Relaxed surfaces of Sc3SeTe2 (I4/mmm)

Miller indices refer to the conventional cell with roughly a = 4.0 Å, c = 17.3 Å. A slab's termination, or an adsorbate's site, needn't be the most stable one. Unless it was free, the lattice is the bulk crystal's, which may come from another functional.

A (001) slab (6 Sc, 2 Se and 4 Te atoms), relaxed in r2SCAN+rVV10:
12
Lattice="4.0181 0 0 0 4.0181 0 0 0 29.7077" pbc="T T F"
Te 0 0 7.329
Sc 2.009 2.009 7.999
Sc 0 0 10.394
Se 2.009 2.009 10.527
Sc 2.009 2.009 13.084
Te 0 0 13.466
Te 2.009 2.009 16.242
Sc 0 0 16.624
Se 0 0 19.18
Sc 2.009 2.009 19.313
Sc 0 0 21.709
Te 2.009 2.009 22.378
